Relaxed structures from a DFT study of an adlayer of NO on Si-terminated NbSi2(10-12)

They can include metastable forms and reference structures, such as a clean host or a free molecule. Learned potentials proposed many of the starting structures, and made any amorphous part.

A slab (N12Nb27O12Si60), relaxed in rev-vdW-DF2 with the first 45 atoms held:
111
Lattice="14.3393 0 0 -4.658 10.7008 0 0 0 25" pbc="T T F"
Si 10.837 1.617 6
Si 6.56 2.243 6.037
Si -0.275 5.184 6
Si 9.787 5.81 6.037
Si 2.952 8.751 6
Si -1.325 9.377 6.037
Si 13.782 0.504 6.487
Si 2.67 4.071 6.487
Si 5.897 7.638 6.487
Nb 8.364 0.541 6.881
Si 4.105 1.081 6.863
Nb 11.592 4.108 6.881
Si 7.332 4.648 6.863
Nb 0.479 7.674 6.881
Si 10.559 8.215 6.863
Nb 0.284 2.986 7.313
Nb 3.511 6.553 7.313
Nb 6.738 10.12 7.313
Nb 1.702 0.082 7.744
Nb 4.929 3.648 7.744
Nb 8.156 7.215 7.744
Si 9.119 3.031 7.763
Si -1.993 6.598 7.763
Si 1.234 10.165 7.763
Si 12.238 1.901 8.138
Si 1.126 5.468 8.138
Si 4.353 9.035 8.138
Si 6.803 2.023 8.588
Si 2.526 2.649 8.626
Si 10.03 5.59 8.588
Si 5.753 6.216 8.626
Si -1.082 9.157 8.588
Si 8.981 9.783 8.626
Si 9.748 0.911 9.076
Si -1.364 4.478 9.076
Si 1.863 8.045 9.076
Nb 4.331 0.947 9.47
Si 0.071 1.487 9.451
Nb 7.558 4.514 9.47
Si 3.298 5.054 9.451
Nb 10.785 8.081 9.47
Si 6.525 8.621 9.451
Nb 10.589 3.393 9.901
Nb -0.523 6.96 9.901
Nb 2.704 10.526 9.901
Nb 11.995 0.473 10.343
Si 5.089 3.485 10.317
Nb 0.906 4.074 10.339
Si 8.305 6.979 10.297
Nb 4.112 7.606 10.34
Si -2.809 10.593 10.298
Si 8.2 2.322 10.739
Si 0.321 9.434 10.664
Si 11.449 5.843 10.766
Si 9.252 9.536 11.105
Si 2.767 2.456 11.214
Si 12.829 3.053 11.152
Si 1.673 6.655 11.198
Si 4.965 10.15 11.218
Si 6.039 6.061 11.309
Si 5.783 1.43 11.618
Si 8.964 4.869 11.593
Si -2.094 8.421 11.628
Si 10.366 1.879 12.004
Nb 6.836 8.529 11.987
Nb 0.312 1.331 12.111
Nb 3.508 4.96 12.083
Si 2.496 9.122 12.113
Si -0.832 5.402 12.155
Nb 9.827 7.282 12.364
Nb 3.262 0.243 12.483
Nb 6.552 3.872 12.588
Si 12.403 0.133 12.947
Si 1.167 4.136 12.936
Nb 11.108 4.29 12.928
Si 4.097 7.587 12.927
Nb 8.017 0.859 12.987
Nb 0.156 8.209 13.004
N 1.458 0.003 13.345
Si 4.212 2.811 13.283
N 8.038 7.39 13.418
N 0.424 2.716 13.632
Si 9.627 9.565 13.606
Si 0.965 10.653 13.616
Si 8.918 3.241 13.703
N 3.462 6.215 13.749
N -0.939 6.444 13.726
Si 5.352 10.103 13.806
N 5.435 8.288 13.884
Si -2.342 7.609 13.963
Si 12.429 2.423 14.106
Si 1.274 6.126 14.144
Si 6.869 6.198 14.057
N 3.9 1.346 14.225
N 7.501 3.973 14.446
O 8.972 8.089 14.378
N 11.468 0.175 14.486
O -3.676 10.283 14.723
O -0.387 2.731 14.812
N 11.185 4.792 14.81
N 0.756 8.636 14.808
O 5.082 0.878 14.946
N 7.941 1.119 14.914
O 5.894 7.345 14.895
O -0.24 5.979 14.959
O 2.722 6.213 15.012
O 11.459 1.47 15.169
O 7.598 5.212 15.215
O 1.166 8.844 15.902
O 11.181 5.017 15.965
O 7.863 1.26 16.074

A slab (N12Nb27O12Si60), relaxed in rev-vdW-DF2 with the first 45 atoms held:
111
Lattice="14.3393 0 0 -4.658 10.7008 0 0 0 25" pbc="T T F"
Si 10.837 1.617 6
Si 6.56 2.243 6.037
Si -0.275 5.184 6
Si 9.787 5.81 6.037
Si 2.952 8.751 6
Si -1.325 9.377 6.037
Si 13.782 0.504 6.487
Si 2.67 4.071 6.487
Si 5.897 7.638 6.487
Nb 8.364 0.541 6.881
Si 4.105 1.081 6.863
Nb 11.592 4.108 6.881
Si 7.332 4.648 6.863
Nb 0.479 7.674 6.881
Si 10.559 8.215 6.863
Nb 0.284 2.986 7.313
Nb 3.511 6.553 7.313
Nb 6.738 10.12 7.313
Nb 1.702 0.082 7.744
Nb 4.929 3.648 7.744
Nb 8.156 7.215 7.744
Si 9.119 3.031 7.763
Si -1.993 6.598 7.763
Si 1.234 10.165 7.763
Si 12.238 1.901 8.138
Si 1.126 5.468 8.138
Si 4.353 9.035 8.138
Si 6.803 2.023 8.588
Si 2.526 2.649 8.626
Si 10.03 5.59 8.588
Si 5.753 6.216 8.626
Si -1.082 9.157 8.588
Si 8.981 9.783 8.626
Si 9.748 0.911 9.076
Si -1.364 4.478 9.076
Si 1.863 8.045 9.076
Nb 4.331 0.947 9.47
Si 0.071 1.487 9.451
Nb 7.558 4.514 9.47
Si 3.298 5.054 9.451
Nb 10.785 8.081 9.47
Si 6.525 8.621 9.451
Nb 10.589 3.393 9.901
Nb -0.523 6.96 9.901
Nb 2.704 10.526 9.901
Nb 12.006 0.465 10.35
Si 5.075 3.462 10.328
Si 8.297 6.997 10.316
Nb 4.128 7.622 10.347
Si -2.798 10.579 10.299
Nb 0.896 4.057 10.422
Si 8.229 2.303 10.674
Si 0.318 9.431 10.655
Si 11.439 5.873 10.775
Si 9.246 9.553 11.118
Si 4.949 10.166 11.139
Si 2.828 2.432 11.171
Si 12.828 3.031 11.173
Si 6.038 6.037 11.234
Si 1.711 6.612 11.179
Si 5.807 1.366 11.557
Si 8.947 4.894 11.644
Si -2.105 8.4 11.686
Si 10.368 1.899 12.036
Si -0.798 5.316 11.963
Nb 6.78 8.524 12.041
Nb 0.333 1.285 12.055
Nb 3.614 4.996 12.126
Si 2.493 9.07 12.079
Nb 9.825 7.329 12.381
Nb 3.323 0.211 12.462
Nb 6.543 3.786 12.54
Nb 8.024 0.887 12.941
Si 12.316 0.714 13.001
Nb 11.118 4.404 12.993
Si 4.381 7.833 12.965
Nb 0.183 8.155 12.963
Si 1.567 3.673 13.081
N 1.529 0.071 13.333
N -0.675 6.221 13.529
N 8.029 7.599 13.549
N 4.787 3.768 13.554
Si 7.558 5.928 13.552
Si 9.629 9.738 13.573
Si 1.029 10.623 13.559
N 0.227 2.798 13.733
Si 8.961 3.22 13.665
N 3.786 6.391 13.713
N 6.84 10.014 13.652
Si 5.048 9.919 13.831
Si 1.711 6.192 13.864
Si -2.268 7.196 13.945
Si 12.817 2.798 13.979
Si 3.451 2.751 14.226
N 3.832 1.056 14.351
O 8.941 8.298 14.421
N 7.556 3.833 14.522
O 0.214 5.648 14.586
O -3.569 10.309 14.679
O 5.147 0.812 14.91
N 7.928 1.082 14.877
N 11.088 4.763 14.918
N 0.431 8.556 14.853
O 4.457 3.824 15.045
O 7.789 5.246 15.034
O 2.966 6.394 14.961
O 6.248 9.861 15.052
O -0.294 2.585 15.161
O 7.856 1.161 16.042
O 0.591 8.731 16.006
O 10.996 4.893 16.084

A slab (N14Nb27O14Si60), relaxed in rev-vdW-DF2 with the first 45 atoms held:
115
Lattice="14.3393 0 0 -4.658 10.7008 0 0 0 25" pbc="T T F"
Si 10.837 1.617 6
Si 6.56 2.243 6.037
Si -0.275 5.184 6
Si 9.787 5.81 6.037
Si 2.952 8.751 6
Si -1.325 9.377 6.037
Si 13.782 0.504 6.487
Si 2.67 4.071 6.487
Si 5.897 7.638 6.487
Nb 8.364 0.541 6.881
Si 4.105 1.081 6.863
Nb 11.592 4.108 6.881
Si 7.332 4.648 6.863
Nb 0.479 7.674 6.881
Si 10.559 8.215 6.863
Nb 0.284 2.986 7.313
Nb 3.511 6.553 7.313
Nb 6.738 10.12 7.313
Nb 1.702 0.082 7.744
Nb 4.929 3.648 7.744
Nb 8.156 7.215 7.744
Si 9.119 3.031 7.763
Si -1.993 6.598 7.763
Si 1.234 10.165 7.763
Si 12.238 1.901 8.138
Si 1.126 5.468 8.138
Si 4.353 9.035 8.138
Si 6.803 2.023 8.588
Si 2.526 2.649 8.626
Si 10.03 5.59 8.588
Si 5.753 6.216 8.626
Si -1.082 9.157 8.588
Si 8.981 9.783 8.626
Si 9.748 0.911 9.076
Si -1.364 4.478 9.076
Si 1.863 8.045 9.076
Nb 4.331 0.947 9.47
Si 0.071 1.487 9.451
Nb 7.558 4.514 9.47
Si 3.298 5.054 9.451
Nb 10.785 8.081 9.47
Si 6.525 8.621 9.451
Nb 10.589 3.393 9.901
Nb -0.523 6.96 9.901
Nb 2.704 10.526 9.901
Nb 11.995 0.449 10.295
Si 5.094 3.467 10.306
Nb 0.861 4.067 10.319
Si 8.314 7.032 10.33
Nb 4.095 7.577 10.322
Si -2.82 10.602 10.308
Si 8.234 2.287 10.689
Si 0.365 9.401 10.704
Si 11.444 5.857 10.752
Si 12.849 2.992 11.116
Si 2.778 2.464 11.189
Si 9.275 9.575 11.241
Si 4.961 10.113 11.164
Si 6.046 6.07 11.271
Si 1.629 6.552 11.255
Si -2.031 8.547 11.471
Si 5.831 1.366 11.574
Si 9.024 4.898 11.563
Si -0.82 5.277 11.92
Nb 0.351 1.383 12.011
Si 10.387 1.858 12.048
Nb 3.569 4.878 12.066
Nb 6.857 8.533 12.092
Si 2.495 9.115 12.082
Nb 9.806 7.353 12.53
Nb 3.321 0.274 12.561
Nb 6.426 3.844 12.682
Si 12.371 0.77 12.852
Si 4.107 7.571 12.851
Nb 8.08 0.824 13.009
Nb 11.118 4.348 13.044
Nb 0.166 8.135 13.087
N 1.43 0.289 13.428
N 7.96 7.226 13.438
Si 2.089 3.271 13.498
N 4.701 3.672 13.469
N -0.695 6.166 13.5
N 0.409 2.916 13.612
Si 8.911 3.257 13.637
Si 1.03 10.599 13.603
N 3.529 6.215 13.695
Si -3.181 9.171 13.724
N 7.131 10.079 13.677
Si 1.678 5.857 13.773
Si 13.021 2.869 13.854
N 5.393 8.172 13.854
Si -2.348 6.744 14.05
Si 5.327 9.977 14.039
Si 6.816 6.068 14.124
O 8.931 7.746 14.338
N 4.069 1.064 14.374
N -1.662 8.487 14.357
N 7.526 3.907 14.478
O 0.172 5.542 14.525
N 1.272 8.427 14.652
O -3.704 10.442 14.717
N 7.922 1.147 14.92
Si 3.919 2.796 14.869
O 5.799 7.211 14.878
N 11.088 4.627 14.98
O 2.834 6.029 14.99
O 5.215 0.513 15.095
O -0.202 2.513 15.062
O 6.627 10.183 15.108
O 7.57 5.124 15.283
O -2.045 7.491 15.513
O 1.998 8.667 15.555
O 7.808 1.32 16.067
O 11.008 4.693 16.156
O 4.256 3.25 16.3

A slab (N14Nb27O14Si60), relaxed in rev-vdW-DF2 with the first 45 atoms held:
115
Lattice="14.3393 0 0 -4.658 10.7008 0 0 0 25" pbc="T T F"
Si 10.837 1.617 6
Si 6.56 2.243 6.037
Si -0.275 5.184 6
Si 9.787 5.81 6.037
Si 2.952 8.751 6
Si -1.325 9.377 6.037
Si 13.782 0.504 6.487
Si 2.67 4.071 6.487
Si 5.897 7.638 6.487
Nb 8.364 0.541 6.881
Si 4.105 1.081 6.863
Nb 11.592 4.108 6.881
Si 7.332 4.648 6.863
Nb 0.479 7.674 6.881
Si 10.559 8.215 6.863
Nb 0.284 2.986 7.313
Nb 3.511 6.553 7.313
Nb 6.738 10.12 7.313
Nb 1.702 0.082 7.744
Nb 4.929 3.648 7.744
Nb 8.156 7.215 7.744
Si 9.119 3.031 7.763
Si -1.993 6.598 7.763
Si 1.234 10.165 7.763
Si 12.238 1.901 8.138
Si 1.126 5.468 8.138
Si 4.353 9.035 8.138
Si 6.803 2.023 8.588
Si 2.526 2.649 8.626
Si 10.03 5.59 8.588
Si 5.753 6.216 8.626
Si -1.082 9.157 8.588
Si 8.981 9.783 8.626
Si 9.748 0.911 9.076
Si -1.364 4.478 9.076
Si 1.863 8.045 9.076
Nb 4.331 0.947 9.47
Si 0.071 1.487 9.451
Nb 7.558 4.514 9.47
Si 3.298 5.054 9.451
Nb 10.785 8.081 9.47
Si 6.525 8.621 9.451
Nb 10.589 3.393 9.901
Nb -0.523 6.96 9.901
Nb 2.704 10.526 9.901
Nb 11.996 0.442 10.299
Si 5.114 3.472 10.311
Si 8.313 7.031 10.338
Nb 4.099 7.587 10.32
Si -2.798 10.6 10.278
Nb 0.85 4.026 10.449
Si 8.231 2.286 10.692
Si 11.427 5.854 10.743
Si 0.356 9.407 10.719
Si 12.774 2.962 11.061
Si 2.865 2.474 11.154
Si 9.259 9.563 11.239
Si 4.968 10.13 11.18
Si 6.066 6.091 11.286
Si 1.646 6.588 11.281
Si -2.027 8.542 11.481
Si 5.836 1.372 11.572
Si 9.048 4.903 11.576
Si -0.862 5.254 11.931
Nb 0.397 1.392 11.964
Si 10.391 1.84 12.033
Nb 3.609 4.925 12.061
Nb 6.88 8.575 12.092
Si 2.494 9.129 12.086
Nb 3.305 0.267 12.522
Nb 9.828 7.343 12.524
Nb 6.418 3.853 12.709
N 0.444 3.36 12.821
Si 12.434 0.962 12.92
Si 4.164 7.654 12.854
Nb 8.076 0.841 13.021
Nb 11.191 4.247 12.99
Nb 0.18 8.152 13.109
N 1.385 0.362 13.403
Si 2.078 3.367 13.42
N 7.989 7.279 13.447
N 4.694 3.687 13.501
N -0.644 6.17 13.485
Si 8.927 3.265 13.639
Si 1.018 10.62 13.6
N 3.599 6.286 13.683
Si -3.08 9.149 13.713
N 7.16 10.22 13.673
Si 1.762 5.925 13.776
N 5.445 8.251 13.87
Si -0.914 3.021 13.96
Si -2.327 6.679 14.044
Si 6.84 6.12 14.122
Si 5.379 10.054 14.064
N 4.005 1.084 14.333
O 8.986 7.755 14.342
N -1.637 8.439 14.448
N 7.552 3.95 14.469
O 0.242 5.541 14.495
O -3.732 10.426 14.618
N 1.279 8.462 14.676
N 7.902 1.17 14.931
Si 3.843 2.818 14.87
N 11.321 4.442 14.935
O 5.84 7.271 14.884
O 2.915 6.104 14.992
O 5.174 0.599 15.057
O 6.68 10.263 15.123
O 7.602 5.164 15.27
O -0.501 2.623 15.396
O -2.038 7.387 15.525
O 1.997 8.714 15.581
O 7.772 1.354 16.073
O 11.349 4.444 16.11
O 4.157 3.228 16.317

A slab (N14Nb27O14Si60), relaxed in rev-vdW-DF2 with the first 45 atoms held:
115
Lattice="14.3393 0 0 -4.658 10.7008 0 0 0 25" pbc="T T F"
Si 10.837 1.617 6
Si 6.56 2.243 6.037
Si -0.275 5.184 6
Si 9.787 5.81 6.037
Si 2.952 8.751 6
Si -1.325 9.377 6.037
Si 13.782 0.504 6.487
Si 2.67 4.071 6.487
Si 5.897 7.638 6.487
Nb 8.364 0.541 6.881
Si 4.105 1.081 6.863
Nb 11.592 4.108 6.881
Si 7.332 4.648 6.863
Nb 0.479 7.674 6.881
Si 10.559 8.215 6.863
Nb 0.284 2.986 7.313
Nb 3.511 6.553 7.313
Nb 6.738 10.12 7.313
Nb 1.702 0.082 7.744
Nb 4.929 3.648 7.744
Nb 8.156 7.215 7.744
Si 9.119 3.031 7.763
Si -1.993 6.598 7.763
Si 1.234 10.165 7.763
Si 12.238 1.901 8.138
Si 1.126 5.468 8.138
Si 4.353 9.035 8.138
Si 6.803 2.023 8.588
Si 2.526 2.649 8.626
Si 10.03 5.59 8.588
Si 5.753 6.216 8.626
Si -1.082 9.157 8.588
Si 8.981 9.783 8.626
Si 9.748 0.911 9.076
Si -1.364 4.478 9.076
Si 1.863 8.045 9.076
Nb 4.331 0.947 9.47
Si 0.071 1.487 9.451
Nb 7.558 4.514 9.47
Si 3.298 5.054 9.451
Nb 10.785 8.081 9.47
Si 6.525 8.621 9.451
Nb 10.589 3.393 9.901
Nb -0.523 6.96 9.901
Nb 2.704 10.526 9.901
Nb 11.985 0.461 10.291
Si 5.083 3.462 10.313
Nb 0.866 4.062 10.321
Si 8.327 7.016 10.316
Nb 4.097 7.594 10.328
Si -2.818 10.617 10.306
Si 8.257 2.298 10.7
Si 11.466 5.853 10.739
Si 0.372 9.404 10.707
Si 2.762 2.457 11.207
Si 12.804 2.998 11.162
Si 9.251 9.543 11.197
Si 4.983 10.158 11.211
Si 6.018 6.04 11.266
Si 1.651 6.578 11.26
Si -2.032 8.551 11.475
Si 5.833 1.385 11.558
Si 9.041 4.903 11.557
Si -0.787 5.227 11.939
Si 10.435 1.84 12.018
Nb 6.851 8.531 11.998
Nb 0.281 1.353 12.074
Nb 3.563 4.897 12.053
Si 2.505 9.114 12.091
Nb 9.844 7.323 12.51
Nb 3.284 0.279 12.57
Nb 6.408 3.851 12.703
Si 4.259 7.705 12.872
Nb 8.031 0.872 12.986
Nb 11.125 4.293 12.958
Si 7.896 10.661 13.004
Nb 0.169 8.132 13.09
N 0.393 2.948 13.438
N 7.983 7.273 13.39
N 1.416 0.287 13.464
Si 2.077 3.322 13.509
N 4.687 3.687 13.482
N -0.621 6.122 13.512
N 3.679 6.302 13.645
Si 1.013 10.601 13.592
Si 8.919 3.259 13.654
Si -3.115 9.116 13.734
Si 1.798 5.924 13.775
Si 5.427 10.156 13.836
Si 12.563 2.32 13.946
N 5.502 8.363 13.946
Si -2.304 6.654 14.047
Si 6.821 6.153 14.107
O 8.945 7.797 14.301
N 4.066 1.066 14.366
N -1.633 8.418 14.409
N 11.573 0.175 14.479
N 7.544 3.966 14.455
O 0.307 5.576 14.531
O -0.329 2.804 14.683
N 1.274 8.431 14.657
O -3.707 10.362 14.718
N 7.955 1.152 14.91
Si 3.9 2.808 14.877
N 11.41 4.434 14.883
O 5.922 7.376 14.928
O 2.978 6.144 14.954
O 5.212 0.528 15.088
O 11.63 1.474 15.117
O 7.591 5.185 15.245
O -2.008 7.392 15.518
O 1.97 8.688 15.575
O 7.869 1.306 16.062
O 11.517 4.41 16.065
O 4.25 3.219 16.317

A slab (N14Nb27O14Si60), relaxed in rev-vdW-DF2 with the first 45 atoms held:
115
Lattice="14.3393 0 0 -4.658 10.7008 0 0 0 25" pbc="T T F"
Si 10.837 1.617 6
Si 6.56 2.243 6.037
Si -0.275 5.184 6
Si 9.787 5.81 6.037
Si 2.952 8.751 6
Si -1.325 9.377 6.037
Si 13.782 0.504 6.487
Si 2.67 4.071 6.487
Si 5.897 7.638 6.487
Nb 8.364 0.541 6.881
Si 4.105 1.081 6.863
Nb 11.592 4.108 6.881
Si 7.332 4.648 6.863
Nb 0.479 7.674 6.881
Si 10.559 8.215 6.863
Nb 0.284 2.986 7.313
Nb 3.511 6.553 7.313
Nb 6.738 10.12 7.313
Nb 1.702 0.082 7.744
Nb 4.929 3.648 7.744
Nb 8.156 7.215 7.744
Si 9.119 3.031 7.763
Si -1.993 6.598 7.763
Si 1.234 10.165 7.763
Si 12.238 1.901 8.138
Si 1.126 5.468 8.138
Si 4.353 9.035 8.138
Si 6.803 2.023 8.588
Si 2.526 2.649 8.626
Si 10.03 5.59 8.588
Si 5.753 6.216 8.626
Si -1.082 9.157 8.588
Si 8.981 9.783 8.626
Si 9.748 0.911 9.076
Si -1.364 4.478 9.076
Si 1.863 8.045 9.076
Nb 4.331 0.947 9.47
Si 0.071 1.487 9.451
Nb 7.558 4.514 9.47
Si 3.298 5.054 9.451
Nb 10.785 8.081 9.47
Si 6.525 8.621 9.451
Nb 10.589 3.393 9.901
Nb -0.523 6.96 9.901
Nb 2.704 10.526 9.901
Nb 11.989 0.453 10.284
Si 5.084 3.465 10.301
Nb 0.866 4.051 10.321
Si 8.312 7.036 10.278
Nb 4.097 7.572 10.311
Si -2.802 10.592 10.283
Si 8.241 2.287 10.684
Si 11.414 5.87 10.728
Si 0.352 9.421 10.656
Si 12.872 2.97 11.122
Si 2.757 2.446 11.211
Si 6.011 6.013 11.211
Si 1.657 6.527 11.205
Si 9.241 9.59 11.176
Si 4.961 10.119 11.155
Si 5.852 1.363 11.561
Si 8.995 4.893 11.577
Si -2.042 8.483 11.607
Si -0.822 5.272 11.897
Nb 0.38 1.295 12.055
Si 10.401 1.875 12.067
Nb 3.571 4.863 12.097
Nb 6.864 8.491 12.072
Si 2.5 9.111 12.089
Nb 9.695 7.426 12.548
Nb 3.248 0.226 12.579
Nb 6.427 3.813 12.673
Si 12.363 0.782 12.874
Si 4.072 7.55 12.852
Nb 0.214 8.102 12.947
Nb 8.085 0.834 13.004
Nb 11.089 4.471 13.031
N 7.883 7.07 13.191
N 1.47 0.027 13.35
N 4.691 3.619 13.441
Si 2.022 3.259 13.527
N -0.675 6.183 13.475
Si 8.927 3.276 13.638
N 7.136 10.047 13.649
Si 1.034 10.544 13.593
N 0.368 2.801 13.693
N 3.518 6.195 13.721
Si -2.254 7.075 13.7
Si 1.625 5.914 13.809
N 5.385 8.159 13.819
Si 12.963 2.915 13.92
Si 5.331 9.969 14.005
Si 6.837 6.083 14.116
O 9.929 8.555 14.132
N 4.088 1.005 14.364
N 7.528 3.925 14.464
O 0.102 5.523 14.536
Si 3.915 2.743 14.832
N 0.623 8.359 14.815
Si -3.523 9.781 14.81
N 7.931 1.152 14.915
N 10.821 4.999 14.892
O 5.816 7.224 14.853
O 2.787 6.12 15.009
O 5.25 0.469 15.09
O -0.247 2.478 15.102
N -2.145 8.315 15.109
O 6.614 10.162 15.087
O 7.566 5.137 15.283
O 10.629 5.248 16.024
O 0.74 8.454 15.976
O 7.824 1.327 16.062
O -3.775 10.49 16.143
O -1.685 8.103 16.224
O 4.241 3.242 16.251

A slab (N14Nb27O14Si60), relaxed in rev-vdW-DF2 with the first 45 atoms held:
115
Lattice="14.3393 0 0 -4.658 10.7008 0 0 0 25" pbc="T T F"
Si 10.837 1.617 6
Si 6.56 2.243 6.037
Si -0.275 5.184 6
Si 9.787 5.81 6.037
Si 2.952 8.751 6
Si -1.325 9.377 6.037
Si 13.782 0.504 6.487
Si 2.67 4.071 6.487
Si 5.897 7.638 6.487
Nb 8.364 0.541 6.881
Si 4.105 1.081 6.863
Nb 11.592 4.108 6.881
Si 7.332 4.648 6.863
Nb 0.479 7.674 6.881
Si 10.559 8.215 6.863
Nb 0.284 2.986 7.313
Nb 3.511 6.553 7.313
Nb 6.738 10.12 7.313
Nb 1.702 0.082 7.744
Nb 4.929 3.648 7.744
Nb 8.156 7.215 7.744
Si 9.119 3.031 7.763
Si -1.993 6.598 7.763
Si 1.234 10.165 7.763
Si 12.238 1.901 8.138
Si 1.126 5.468 8.138
Si 4.353 9.035 8.138
Si 6.803 2.023 8.588
Si 2.526 2.649 8.626
Si 10.03 5.59 8.588
Si 5.753 6.216 8.626
Si -1.082 9.157 8.588
Si 8.981 9.783 8.626
Si 9.748 0.911 9.076
Si -1.364 4.478 9.076
Si 1.863 8.045 9.076
Nb 4.331 0.947 9.47
Si 0.071 1.487 9.451
Nb 7.558 4.514 9.47
Si 3.298 5.054 9.451
Nb 10.785 8.081 9.47
Si 6.525 8.621 9.451
Nb 10.589 3.393 9.901
Nb -0.523 6.96 9.901
Nb 2.704 10.526 9.901
Nb 11.984 0.451 10.281
Si 5.072 3.469 10.325
Nb 0.861 4.055 10.285
Si 8.314 7.017 10.306
Nb 4.106 7.593 10.308
Si -2.817 10.612 10.305
Si 8.25 2.296 10.686
Si 11.492 5.835 10.685
Si 0.348 9.413 10.666
Si 12.805 2.928 11.007
Si 2.748 2.469 11.213
Si 1.656 6.539 11.221
Si 9.276 9.6 11.213
Si 4.981 10.146 11.196
Si 6.024 6.051 11.295
Si 9.032 4.925 11.547
Si 5.82 1.375 11.573
Si -2.036 8.451 11.589
Si 10.459 1.825 12.013
Nb 6.877 8.557 12.009
Nb 0.291 1.406 12.054
Nb 3.56 4.906 12.096
Si 2.497 9.075 12.091
Nb 9.807 7.36 12.445
Si -0.503 4.555 12.466
Nb 3.24 0.267 12.594
Nb 6.39 3.84 12.721
Si 4.307 7.742 12.84
Nb 11.137 4.322 12.922
Si 12.525 0.063 12.985
Nb 8.046 0.875 12.971
Nb 0.197 8.077 13.01
N 8.009 7.323 13.42
N 1.399 0.422 13.48
N 0.265 3.218 13.484
N 4.68 3.663 13.52
Si -2.104 6.619 13.496
Si 1.038 10.523 13.543
Si 8.905 3.267 13.6
Si 2.029 3.432 13.553
N -0.378 5.995 13.611
N 3.769 6.338 13.638
Si -3.179 9.178 13.743
Si 5.442 10.18 13.837
Si 1.866 6.161 13.918
N 5.525 8.396 13.948
Si 12.498 2.367 14.048
Si 6.839 6.191 14.1
O 9.044 7.779 14.302
N 4.043 1.041 14.353
N 11.576 0.203 14.502
N 7.562 3.974 14.453
O -3.693 10.444 14.723
O -0.393 2.849 14.777
N 11.115 4.686 14.835
O 0.48 5.653 14.794
N -2.246 7.939 14.776
N 7.959 1.148 14.894
Si 3.846 2.787 14.884
O 5.941 7.409 14.931
N 0.477 8.442 14.886
O 5.253 0.592 14.99
O 3.138 6.329 14.998
O 11.595 1.479 15.199
O 7.609 5.204 15.225
O 7.878 1.306 16.047
O 11.073 4.862 15.995
O -2.133 7.922 16.013
O 0.514 8.594 16.045
O 4.132 3.176 16.344

A slab (N14Nb27O14Si60), relaxed in rev-vdW-DF2 with the first 45 atoms held:
115
Lattice="14.3393 0 0 -4.658 10.7008 0 0 0 25" pbc="T T F"
Si 10.837 1.617 6
Si 6.56 2.243 6.037
Si -0.275 5.184 6
Si 9.787 5.81 6.037
Si 2.952 8.751 6
Si -1.325 9.377 6.037
Si 13.782 0.504 6.487
Si 2.67 4.071 6.487
Si 5.897 7.638 6.487
Nb 8.364 0.541 6.881
Si 4.105 1.081 6.863
Nb 11.592 4.108 6.881
Si 7.332 4.648 6.863
Nb 0.479 7.674 6.881
Si 10.559 8.215 6.863
Nb 0.284 2.986 7.313
Nb 3.511 6.553 7.313
Nb 6.738 10.12 7.313
Nb 1.702 0.082 7.744
Nb 4.929 3.648 7.744
Nb 8.156 7.215 7.744
Si 9.119 3.031 7.763
Si -1.993 6.598 7.763
Si 1.234 10.165 7.763
Si 12.238 1.901 8.138
Si 1.126 5.468 8.138
Si 4.353 9.035 8.138
Si 6.803 2.023 8.588
Si 2.526 2.649 8.626
Si 10.03 5.59 8.588
Si 5.753 6.216 8.626
Si -1.082 9.157 8.588
Si 8.981 9.783 8.626
Si 9.748 0.911 9.076
Si -1.364 4.478 9.076
Si 1.863 8.045 9.076
Nb 4.331 0.947 9.47
Si 0.071 1.487 9.451
Nb 7.558 4.514 9.47
Si 3.298 5.054 9.451
Nb 10.785 8.081 9.47
Si 6.525 8.621 9.451
Nb 10.589 3.393 9.901
Nb -0.523 6.96 9.901
Nb 2.704 10.526 9.901
Nb 12.001 0.484 10.337
Si 5.111 3.436 10.331
Si 8.304 7.019 10.302
Nb 4.097 7.587 10.313
Si -2.815 10.597 10.272
Nb 0.921 4.063 10.409
Si 11.464 5.906 10.672
Si 0.319 9.422 10.672
Si 8.219 2.273 10.799
Si 2.787 2.427 11.171
Si 12.81 3.118 11.23
Si 6.037 6.028 11.243
Si 1.692 6.592 11.153
Si 9.202 9.573 11.159
Si 4.947 10.134 11.188
Si 5.806 1.33 11.621
Si 9.031 4.886 11.579
Si -2.128 8.535 11.582
Si 10.393 1.815 12.032
Si -0.721 5.426 11.98
Nb 0.319 1.387 12.078
Nb 3.613 4.874 12.095
Nb 6.782 8.452 12.051
Si 2.449 9.117 12.121
Nb 3.322 0.201 12.33
Nb 9.723 7.39 12.47
Nb 6.56 3.814 12.584
Si 12.413 0.634 12.916
Si 3.87 7.446 12.877
Nb 0.096 8.053 12.928
Nb 11.219 4.795 13.032
Si 1.229 3.853 13.107
Nb 8.053 0.713 13.16
Si -3.649 9.888 13.223
N 4.768 3.7 13.528
N 7.926 7.2 13.456
N 7.015 9.944 13.632
Si 0.898 10.624 13.635
Si 8.973 3.66 13.694
N -1.226 6.088 13.745
N 3.193 6.109 13.724
N 9.705 2.047 13.819
N 0.164 2.562 13.761
Si -2.384 7.516 13.754
N 5.255 8.005 13.785
Si 3.266 2.77 14.012
Si 12.082 2.581 14.13
Si 6.797 6.015 14.111
Si 5.266 9.781 14.143
Si 1.1 5.951 14.162
N 3.447 1.065 14.256
O 8.909 7.842 14.271
N 7.503 3.868 14.566
N -2.831 9.078 14.703
O 5.653 7.042 14.807
N 0.406 8.445 14.806
O 4.745 0.752 14.886
O 10.648 1.95 14.945
O -0.694 2.719 14.874
N 10.588 4.875 14.889
O -0.459 5.741 14.949
N 7.392 0.922 14.975
O 4.327 3.712 14.951
O 2.55 6.106 15.033
O 6.669 9.824 15.106
O 7.349 5.107 15.387
O -2.704 9.458 15.863
O 10.355 4.969 16.045
O 0.567 8.613 15.967
O 7.119 1.14 16.09
